Relaxed crystal structures

Cd4BeSe5 (I-4), relaxed in HSEsol:
{"group": "I-4", "cell": {"a": 9.244, "c": 5.888}, "sites": [["Cd", "8g", 0.1037, 0.2907, 0.4995], ["Be", "2a", 0, 0, 0], ["Se", "2c", 0, 0.5, 0.25], ["Se", "8g", 0.0853, 0.8197, 0.7836]]}

Cd24Be5GeSe30 (C2), relaxed in HSEsol:
{"group": "C2", "cell": {"a": 13.148, "b": 17.719, "c": 13.228, "beta": 90.29}, "sites": [["Cd", "4c", 0.0911, 0, 0.7025], ["Cd", "4c", 0.0934, 0.4963, 0.1973], ["Cd", "4c", 0.0927, 0.6616, 0.7035], ["Cd", "4c", 0.0935, 0.1655, 0.1982], ["Cd", "4c", 0.0963, 0.3316, 0.6995], ["Cd", "4c", 0.1006, 0.8324, 0.1784], ["Cd", "4c", 0.1894, 0.3316, 0.4079], ["Cd", "4c", 0.1966, 0.165, 0.9104], ["Cd", "4c", 0.1979, 0.4964, 0.9102], ["Cd", "4c", 0.1984, 0.8309, 0.897], ["Cd", "4c", 0.2024, 0.003, 0.4017], ["Cd", "4c", 0.2038, 0.6592, 0.3997], ["Be", "2a", 0, 0.3305, 0], ["Be", "2a", 0, 0.6624, 0], ["Be", "2a", 0, 0.999, 0], ["Be", "2b", 0, 0.1653, 0.5], ["Be", "2b", 0, 0.5001, 0.5], ["Ge", "2b", 0, 0.8245, 0.5], ["Se", "4c", 0.0425, 0.4273, 0.3668], ["Se", "4c", 0.0473, 0.5888, 0.8703], ["Se", "4c", 0.0466, 0.9259, 0.8691], ["Se", "4c", 0.0477, 0.0934, 0.3672], ["Se", "4c", 0.0476, 0.2592, 0.8675], ["Se", "4c", 0.0608, 0.7492, 0.3349], ["Se", "4c", 0.1304, 0.5748, 0.5463], ["Se", "4c", 0.132, 0.0705, 0.0498], ["Se", "4c", 0.132, 0.2369, 0.5497], ["Se", "4c", 0.1332, 0.4017, 0.049], ["Se", "4c", 0.1358, 0.7351, 0.0349], ["Se", "4c", 0.1498, 0.9149, 0.5516], ["Se", "4c", 0.248, 0.0793, 0.7583], ["Se", "4c", 0.2491, 0.2474, 0.2564], ["Se", "4c", 0.2495, 0.9165, 0.2478]]}

Cd23Be6GeSe30 (P1), relaxed in HSEsol:
{"group": "P1", "cell": {"a": 13.045, "b": 10.975, "c": 11.021, "alpha": 73.46, "beta": 89.81, "gamma": 89.62}, "sites": [["Ge", "1a", 0.0794, 0.9766, 0.3707], ["Cd", "1a", 0.3046, 0.2469, 0.426], ["Cd", "1a", 0.4065, 0.1982, 0.8015], ["Cd", "1a", 0.2005, 0.9259, 0.7462], ["Cd", "1a", 0.5953, 0.1368, 0.5304], ["Cd", "1a", 0.8034, 0.4053, 0.5935], ["Cd", "1a", 0.9044, 0.3591, 0.9725], ["Cd", "1a", 0.6967, 0.0937, 0.9062], ["Cd", "1a", 0.0934, 0.3003, 0.6963], ["Cd", "1a", 0.3025, 0.5743, 0.7599], ["Cd", "1a", 0.406, 0.5333, 0.1363], ["Cd", "1a", 0.1981, 0.2642, 0.0666], ["Cd", "1a", 0.5934, 0.4693, 0.8644], ["Cd", "1a", 0.8022, 0.7395, 0.9297], ["Cd", "1a", 0.9046, 0.6963, 0.3058], ["Cd", "1a", 0.6977, 0.4271, 0.2403], ["Cd", "1a", 0.0924, 0.6352, 0.0317], ["Cd", "1a", 0.3001, 0.9099, 0.0986], ["Cd", "1a", 0.402, 0.8704, 0.469], ["Cd", "1a", 0.194, 0.6004, 0.408], ["Cd", "1a", 0.5923, 0.8039, 0.1985], ["Cd", "1a", 0.8032, 0.0713, 0.2601], ["Cd", "1a", 0.9086, 0.0267, 0.635], ["Cd", "1a", 0.6952, 0.7604, 0.5748], ["Be", "1a", -0.0007, -0.001, -0.0049], ["Be", "1a", 0.5006, 0.1687, 0.1661], ["Be", "1a", 0.0025, 0.3344, 0.3325], ["Be", "1a", 0.4995, 0.5034, 0.5], ["Be", "1a", -0.0012, 0.6601, 0.6754], ["Be", "1a", 0.5001, 0.8341, 0.8346], ["Se", "1a", 0.2514, 0.1657, 0.6648], ["Se", "1a", 0.3686, 0.1431, 0.0458], ["Se", "1a", 0.0505, 0.8602, 0.6225], ["Se", "1a", 0.1385, 0.2216, 0.3018], ["Se", "1a", 0.4535, 0.1095, 0.3706], ["Se", "1a", 0.7499, 0.3323, 0.8323], ["Se", "1a", 0.8682, 0.3061, 0.216], ["Se", "1a", 0.548, 0.0383, 0.7716], ["Se", "1a", 0.6325, 0.3819, 0.4747], ["Se", "1a", 0.9538, 0.2699, 0.5367], ["Se", "1a", 0.2512, 0.5029, -0.0018], ["Se", "1a", 0.366, 0.4832, 0.3798], ["Se", "1a", 0.0475, 0.2033, 0.9376], ["Se", "1a", 0.1326, 0.5439, 0.6441], ["Se", "1a", 0.4531, 0.4399, 0.7045], ["Se", "1a", 0.7491, 0.6666, 0.1684], ["Se", "1a", 0.8668, 0.6408, 0.5501], ["Se", "1a", 0.5476, 0.3731, 0.1061], ["Se", "1a", 0.6328, 0.7132, 0.8105], ["Se", "1a", 0.9504, 0.5997, 0.8779], ["Se", "1a", 0.2371, 0.8467, 0.3372], ["Se", "1a", 0.3691, 0.8082, 0.714], ["Se", "1a", 0.0475, 0.5398, 0.2736], ["Se", "1a", 0.1335, 0.8785, 0.9785], ["Se", "1a", 0.4507, 0.7756, 0.0398], ["Se", "1a", 0.7515, -0.0015, 0.499], ["Se", "1a", 0.8665, 0.9747, 0.8773], ["Se", "1a", 0.5441, 0.7091, 0.4397], ["Se", "1a", 0.6332, 0.0478, 0.1411], ["Se", "1a", 0.9513, 0.9367, 0.1979]]}

SrCd23Be6Se30 (P1), relaxed in HSEsol:
{"group": "P1", "cell": {"a": 13.089, "b": 11.037, "c": 11.035, "alpha": 73.38, "beta": 89.78, "gamma": 90.11}, "sites": [["Sr", "1a", 0.0915, 0.9761, 0.3632], ["Cd", "1a", 0.3075, 0.243, 0.4294], ["Cd", "1a", 0.406, 0.1979, 0.8016], ["Cd", "1a", 0.2003, 0.9247, 0.7494], ["Cd", "1a", 0.5943, 0.1353, 0.5302], ["Cd", "1a", 0.8041, 0.4055, 0.595], ["Cd", "1a", 0.9039, 0.3594, 0.973], ["Cd", "1a", 0.6953, 0.0941, 0.9054], ["Cd", "1a", 0.0938, 0.3016, 0.6982], ["Cd", "1a", 0.304, 0.5758, 0.7574], ["Cd", "1a", 0.4061, 0.532, 0.136], ["Cd", "1a", 0.1971, 0.2701, 0.0648], ["Cd", "1a", 0.5935, 0.4693, 0.8643], ["Cd", "1a", 0.8028, 0.7393, 0.9281], ["Cd", "1a", 0.8987, 0.699, 0.3035], ["Cd", "1a", 0.6955, 0.4255, 0.2402], ["Cd", "1a", 0.0923, 0.6373, 0.0322], ["Cd", "1a", 0.3049, 0.9067, 0.0927], ["Cd", "1a", 0.4128, 0.862, 0.4699], ["Cd", "1a", 0.1986, 0.5889, 0.4085], ["Cd", "1a", 0.5921, 0.8026, 0.1973], ["Cd", "1a", 0.7953, 0.0777, 0.2563], ["Cd", "1a", 0.9058, 0.0312, 0.6343], ["Cd", "1a", 0.7006, 0.7599, 0.5758], ["Be", "1a", -0.0055, -0.0001, -0.005], ["Be", "1a", 0.4968, 0.1679, 0.1652], ["Be", "1a", 0.0012, 0.3439, 0.3317], ["Be", "1a", 0.5029, 0.5001, 0.501], ["Be", "1a", -0.0003, 0.6611, 0.6764], ["Be", "1a", 0.5011, 0.8332, 0.8322], ["Se", "1a", 0.2497, 0.165, 0.6667], ["Se", "1a", 0.3643, 0.1436, 0.0453], ["Se", "1a", 0.0463, 0.8623, 0.6291], ["Se", "1a", 0.1402, 0.2435, 0.2989], ["Se", "1a", 0.4529, 0.1054, 0.3714], ["Se", "1a", 0.7492, 0.3324, 0.8336], ["Se", "1a", 0.8671, 0.3088, 0.2164], ["Se", "1a", 0.5466, 0.0386, 0.7711], ["Se", "1a", 0.6345, 0.3788, 0.4764], ["Se", "1a", 0.9543, 0.273, 0.5371], ["Se", "1a", 0.2509, 0.5075, -0.0042], ["Se", "1a", 0.3712, 0.4761, 0.381], ["Se", "1a", 0.0458, 0.204, 0.9393], ["Se", "1a", 0.1332, 0.5451, 0.6435], ["Se", "1a", 0.4533, 0.4394, 0.7049], ["Se", "1a", 0.7461, 0.6643, 0.1656], ["Se", "1a", 0.8691, 0.6404, 0.5504], ["Se", "1a", 0.5459, 0.3716, 0.1057], ["Se", "1a", 0.6334, 0.7131, 0.8088], ["Se", "1a", 0.9506, 0.5992, 0.8789], ["Se", "1a", 0.2627, 0.8221, 0.3326], ["Se", "1a", 0.369, 0.8098, 0.7123], ["Se", "1a", 0.0439, 0.548, 0.2738], ["Se", "1a", 0.1313, 0.8808, 0.9808], ["Se", "1a", 0.4533, 0.7732, 0.0361], ["Se", "1a", 0.7507, -0.0003, 0.4976], ["Se", "1a", 0.8635, 0.9758, 0.8747], ["Se", "1a", 0.5532, 0.7035, 0.4407], ["Se", "1a", 0.6276, 0.0478, 0.1389], ["Se", "1a", 0.9352, 0.9392, 0.1914]]}

Cd5BeSe6 (C2), no spin, relaxed in HSEsol:
{"group": "C2", "cell": {"a": 13.173, "b": 17.701, "c": 13.172, "beta": 90.03}, "sites": [["Cd", "4c", 0.0941, 0, 0.703], ["Cd", "4c", 0.0926, 0.496, 0.1969], ["Cd", "4c", 0.0947, 0.6606, 0.7024], ["Cd", "4c", 0.0926, 0.1638, 0.1978], ["Cd", "4c", 0.0974, 0.3303, 0.6991], ["Cd", "4c", 0.0967, 0.831, 0.1866], ["Cd", "4c", 0.1877, 0.3295, 0.4052], ["Cd", "4c", 0.1973, 0.1644, 0.9105], ["Cd", "4c", 0.1985, 0.4955, 0.9093], ["Cd", "4c", 0.1984, 0.8298, 0.9007], ["Cd", "4c", 0.2016, 0.0007, 0.4034], ["Cd", "4c", 0.2027, 0.6596, 0.4026], ["Be", "2a", 0, 0.3295, 0], ["Be", "2a", 0, 0.6622, 0], ["Be", "2a", 0, 0.9972, 0], ["Be", "2b", 0, 0.1629, 0.5], ["Be", "2b", 0, 0.4982, 0.5], ["Cd", "2b", 0, 0.8304, 0.5], ["Se", "4c", 0.0415, 0.4256, 0.3659], ["Se", "4c", 0.0482, 0.5885, 0.8702], ["Se", "4c", 0.0474, 0.9245, 0.8686], ["Se", "4c", 0.0472, 0.091, 0.367], ["Se", "4c", 0.0479, 0.2578, 0.8675], ["Se", "4c", 0.0554, 0.749, 0.3462], ["Se", "4c", 0.1309, 0.572, 0.5466], ["Se", "4c", 0.1319, 0.069, 0.0489], ["Se", "4c", 0.1317, 0.2351, 0.5486], ["Se", "4c", 0.1328, 0.401, 0.0486], ["Se", "4c", 0.1339, 0.7351, 0.0401], ["Se", "4c", 0.1533, 0.9128, 0.5545], ["Se", "4c", 0.2506, 0.08, 0.7571], ["Se", "4c", 0.2485, 0.2457, 0.2532], ["Se", "4c", 0.2485, 0.9146, 0.2483]]}

Cd24Be5SnSe30 (C2), relaxed in HSEsol:
{"group": "C2", "cell": {"a": 13.124, "b": 17.675, "c": 13.329, "beta": 90.58}, "sites": [["Cd", "4c", 0.0878, 0, 0.7011], ["Cd", "4c", 0.0905, 0.6634, 0.7056], ["Cd", "4c", 0.0943, 0.1681, 0.1988], ["Cd", "4c", 0.0941, 0.4976, 0.1979], ["Cd", "4c", 0.0954, 0.3341, 0.7003], ["Cd", "4c", 0.106, 0.8374, 0.1666], ["Cd", "4c", 0.1908, 0.3349, 0.4108], ["Cd", "4c", 0.1966, 0.1663, 0.9094], ["Cd", "4c", 0.1972, 0.4987, 0.9119], ["Cd", "4c", 0.1987, 0.8328, 0.8917], ["Cd", "4c", 0.2032, 0.0059, 0.401], ["Cd", "4c", 0.2056, 0.6601, 0.3966], ["Be", "2a", 0, 0.0028, 0], ["Be", "2a", 0, 0.3323, 0], ["Be", "2a", 0, 0.6643, 0], ["Be", "2b", 0, 0.1682, 0.5], ["Be", "2b", 0, 0.5036, 0.5], ["Sn", "2b", 0, 0.81, 0.5], ["Se", "4c", 0.0433, 0.4303, 0.3677], ["Se", "4c", 0.046, 0.59, 0.8711], ["Se", "4c", 0.046, 0.929, 0.8701], ["Se", "4c", 0.0481, 0.0966, 0.3674], ["Se", "4c", 0.0475, 0.2615, 0.8674], ["Se", "4c", 0.0694, 0.7482, 0.3147], ["Se", "4c", 0.1302, 0.5793, 0.5458], ["Se", "4c", 0.1322, 0.0737, 0.0504], ["Se", "4c", 0.1319, 0.2398, 0.5509], ["Se", "4c", 0.1336, 0.4035, 0.0497], ["Se", "4c", 0.1381, 0.7366, 0.0282], ["Se", "4c", 0.1461, 0.9168, 0.5485], ["Se", "4c", 0.2449, 0.0789, 0.7588], ["Se", "4c", 0.2486, 0.4204, 0.7532], ["Se", "4c", 0.2495, 0.2499, 0.2606]]}

CaCd23Be6Se30 (P1), relaxed in HSEsol:
{"group": "P1", "cell": {"a": 13.08, "b": 11.015, "c": 11.014, "alpha": 73.32, "beta": 89.86, "gamma": 90.09}, "sites": [["Ca", "1a", 0.0928, 0.9728, 0.3649], ["Cd", "1a", 0.3054, 0.2422, 0.4278], ["Cd", "1a", 0.4062, 0.1976, 0.8019], ["Cd", "1a", 0.1993, 0.9257, 0.7456], ["Cd", "1a", 0.5941, 0.1356, 0.5301], ["Cd", "1a", 0.8035, 0.4061, 0.5944], ["Cd", "1a", 0.905, 0.3608, 0.9716], ["Cd", "1a", 0.6962, 0.0939, 0.9056], ["Cd", "1a", 0.0938, 0.3019, 0.6975], ["Cd", "1a", 0.3034, 0.5746, 0.7589], ["Cd", "1a", 0.4064, 0.5315, 0.1359], ["Cd", "1a", 0.1971, 0.2659, 0.0686], ["Cd", "1a", 0.5935, 0.4693, 0.8641], ["Cd", "1a", 0.8028, 0.7395, 0.9277], ["Cd", "1a", 0.9022, 0.6995, 0.303], ["Cd", "1a", 0.6963, 0.4268, 0.2401], ["Cd", "1a", 0.0929, 0.6368, 0.0316], ["Cd", "1a", 0.304, 0.9066, 0.0932], ["Cd", "1a", 0.4101, 0.8627, 0.4694], ["Cd", "1a", 0.1982, 0.5911, 0.408], ["Cd", "1a", 0.5927, 0.8028, 0.1973], ["Cd", "1a", 0.7988, 0.0759, 0.2577], ["Cd", "1a", 0.9065, 0.031, 0.6347], ["Cd", "1a", 0.6993, 0.7602, 0.5748], ["Be", "1a", -0.0033, 0, -0.0035], ["Be", "1a", 0.4983, 0.1675, 0.1658], ["Be", "1a", 0.0007, 0.3404, 0.3321], ["Be", "1a", 0.5017, 0.5001, 0.5006], ["Be", "1a", -0.0003, 0.663, 0.6733], ["Be", "1a", 0.5007, 0.8333, 0.8326], ["Se", "1a", 0.25, 0.1657, 0.6663], ["Se", "1a", 0.3657, 0.143, 0.0459], ["Se", "1a", 0.0471, 0.8655, 0.6197], ["Se", "1a", 0.1363, 0.2303, 0.3033], ["Se", "1a", 0.4528, 0.1057, 0.3714], ["Se", "1a", 0.7495, 0.3327, 0.8334], ["Se", "1a", 0.8671, 0.3092, 0.2153], ["Se", "1a", 0.547, 0.0384, 0.7716], ["Se", "1a", 0.6337, 0.3795, 0.4758], ["Se", "1a", 0.9535, 0.2732, 0.5374], ["Se", "1a", 0.2505, 0.5041, -0.0022], ["Se", "1a", 0.3696, 0.476, 0.3806], ["Se", "1a", 0.0466, 0.2043, 0.9389], ["Se", "1a", 0.133, 0.5458, 0.6431], ["Se", "1a", 0.453, 0.4394, 0.7049], ["Se", "1a", 0.748, 0.6659, 0.1662], ["Se", "1a", 0.8684, 0.6411, 0.5491], ["Se", "1a", 0.5467, 0.3718, 0.1058], ["Se", "1a", 0.6332, 0.7133, 0.8087], ["Se", "1a", 0.9513, 0.6016, 0.8764], ["Se", "1a", 0.2568, 0.8274, 0.3329], ["Se", "1a", 0.3684, 0.8092, 0.7128], ["Se", "1a", 0.0454, 0.5446, 0.2733], ["Se", "1a", 0.132, 0.8806, 0.9782], ["Se", "1a", 0.453, 0.7731, 0.037], ["Se", "1a", 0.7506, -0.0001, 0.4984], ["Se", "1a", 0.8652, 0.9756, 0.8766], ["Se", "1a", 0.5508, 0.7041, 0.4402], ["Se", "1a", 0.6301, 0.0476, 0.14], ["Se", "1a", 0.9442, 0.9404, 0.197]]}

MgCd24Be5Se30 (C2), relaxed in HSEsol:
{"group": "C2", "cell": {"a": 13.159, "b": 17.688, "c": 13.159, "beta": 90.02}, "sites": [["Mg", "2a", 0, 0, 0], ["Cd", "4c", 0.0927, 0.3333, 0.6978], ["Cd", "4c", 0.0927, 0.6657, 0.6969], ["Cd", "4c", 0.0943, 0.1691, 0.202], ["Cd", "4c", 0.0944, 0.8307, 0.2017], ["Cd", "4c", 0.0963, 0.0002, 0.6883], ["Cd", "4c", 0.0968, 0.4999, 0.1988], ["Cd", "4c", 0.1892, 0.4995, 0.9054], ["Cd", "4c", 0.1972, 0.3338, 0.4099], ["Cd", "4c", 0.1984, 0.6653, 0.4088], ["Cd", "4c", 0.1982, 0.9994, 0.4016], ["Cd", "4c", 0.201, 0.1697, 0.904], ["Cd", "4c", 0.2018, 0.8299, 0.9029], ["Be", "2a", 0, 0.3327, 0], ["Be", "2a", 0, 0.6676, 0], ["Be", "2b", 0, 0.1666, 0.5], ["Be", "2b", 0, 0.4993, 0.5], ["Be", "2b", 0, 0.832, 0.5], ["Se", "4c", 0.0423, 0.5952, 0.8661], ["Se", "4c", 0.0474, 0.0941, 0.3683], ["Se", "4c", 0.0472, 0.2607, 0.8671], ["Se", "4c", 0.0478, 0.4274, 0.3675], ["Se", "4c", 0.0481, 0.7586, 0.3697], ["Se", "4c", 0.0539, 0.9203, 0.8501], ["Se", "4c", 0.1312, 0.7412, 0.0467], ["Se", "4c", 0.132, 0.2385, 0.5487], ["Se", "4c", 0.1319, 0.4049, 0.0484], ["Se", "4c", 0.1328, 0.5708, 0.5484], ["Se", "4c", 0.1338, 0.9047, 0.5412], ["Se", "4c", 0.1495, 0.0805, 0.0531], ["Se", "4c", 0.2486, 0.084, 0.7486], ["Se", "4c", 0.2486, 0.4155, 0.7528], ["Se", "4c", 0.2495, 0.7496, 0.744]]}

PbCd23Be6Se30 (P1), relaxed in HSEsol:
{"group": "P1", "cell": {"a": 13.08, "b": 11.026, "c": 11.038, "alpha": 73.41, "beta": 89.81, "gamma": 89.89}, "sites": [["Pb", "1a", 0.0864, 0.9764, 0.3676], ["Cd", "1a", 0.3071, 0.2447, 0.4288], ["Cd", "1a", 0.4062, 0.1982, 0.8013], ["Cd", "1a", 0.2008, 0.9253, 0.7488], ["Cd", "1a", 0.5945, 0.1359, 0.5304], ["Cd", "1a", 0.8036, 0.4049, 0.5948], ["Cd", "1a", 0.9035, 0.3585, 0.9734], ["Cd", "1a", 0.6953, 0.0939, 0.906], ["Cd", "1a", 0.0935, 0.301, 0.6977], ["Cd", "1a", 0.3034, 0.5755, 0.7581], ["Cd", "1a", 0.4059, 0.5324, 0.1359], ["Cd", "1a", 0.1975, 0.2682, 0.064], ["Cd", "1a", 0.5933, 0.4693, 0.8645], ["Cd", "1a", 0.8024, 0.7391, 0.929], ["Cd", "1a", 0.9001, 0.6969, 0.305], ["Cd", "1a", 0.6959, 0.4257, 0.2403], ["Cd", "1a", 0.0923, 0.6365, 0.0318], ["Cd", "1a", 0.3033, 0.9081, 0.0938], ["Cd", "1a", 0.4095, 0.8654, 0.4698], ["Cd", "1a", 0.1967, 0.5917, 0.4087], ["Cd", "1a", 0.5921, 0.803, 0.1977], ["Cd", "1a", 0.7975, 0.0755, 0.258], ["Cd", "1a", 0.9055, 0.0303, 0.6346], ["Cd", "1a", 0.6985, 0.7597, 0.5758], ["Be", "1a", -0.0039, -0.0004, -0.0056], ["Be", "1a", 0.4978, 0.1682, 0.1654], ["Be", "1a", 0.0012, 0.3414, 0.3318], ["Be", "1a", 0.5019, 0.5015, 0.5007], ["Be", "1a", -0.0013, 0.6589, 0.6771], ["Be", "1a", 0.5007, 0.8334, 0.833], ["Se", "1a", 0.2502, 0.1652, 0.6661], ["Se", "1a", 0.3658, 0.1435, 0.0451], ["Se", "1a", 0.046, 0.8596, 0.6323], ["Se", "1a", 0.141, 0.2412, 0.2977], ["Se", "1a", 0.4531, 0.1071, 0.371], ["Se", "1a", 0.749, 0.332, 0.8333], ["Se", "1a", 0.8673, 0.3073, 0.2167], ["Se", "1a", 0.5469, 0.0383, 0.7713], ["Se", "1a", 0.6337, 0.3797, 0.4758], ["Se", "1a", 0.9541, 0.2719, 0.5369], ["Se", "1a", 0.251, 0.5062, -0.0039], ["Se", "1a", 0.3698, 0.479, 0.3805], ["Se", "1a", 0.0461, 0.2035, 0.9386], ["Se", "1a", 0.1328, 0.5444, 0.6439], ["Se", "1a", 0.4532, 0.4397, 0.7047], ["Se", "1a", 0.7466, 0.6645, 0.1667], ["Se", "1a", 0.8679, 0.6398, 0.5508], ["Se", "1a", 0.5462, 0.372, 0.1058], ["Se", "1a", 0.6331, 0.7129, 0.8095], ["Se", "1a", 0.95, 0.5983, 0.8794], ["Se", "1a", 0.255, 0.8291, 0.3337], ["Se", "1a", 0.369, 0.8092, 0.7128], ["Se", "1a", 0.0449, 0.5455, 0.2735], ["Se", "1a", 0.1318, 0.8798, 0.9803], ["Se", "1a", 0.4525, 0.7739, 0.0373], ["Se", "1a", 0.7505, -0.0011, 0.4981], ["Se", "1a", 0.864, 0.9752, 0.8757], ["Se", "1a", 0.55, 0.7055, 0.4403], ["Se", "1a", 0.6291, 0.0476, 0.1398], ["Se", "1a", 0.9381, 0.9369, 0.1918]]}
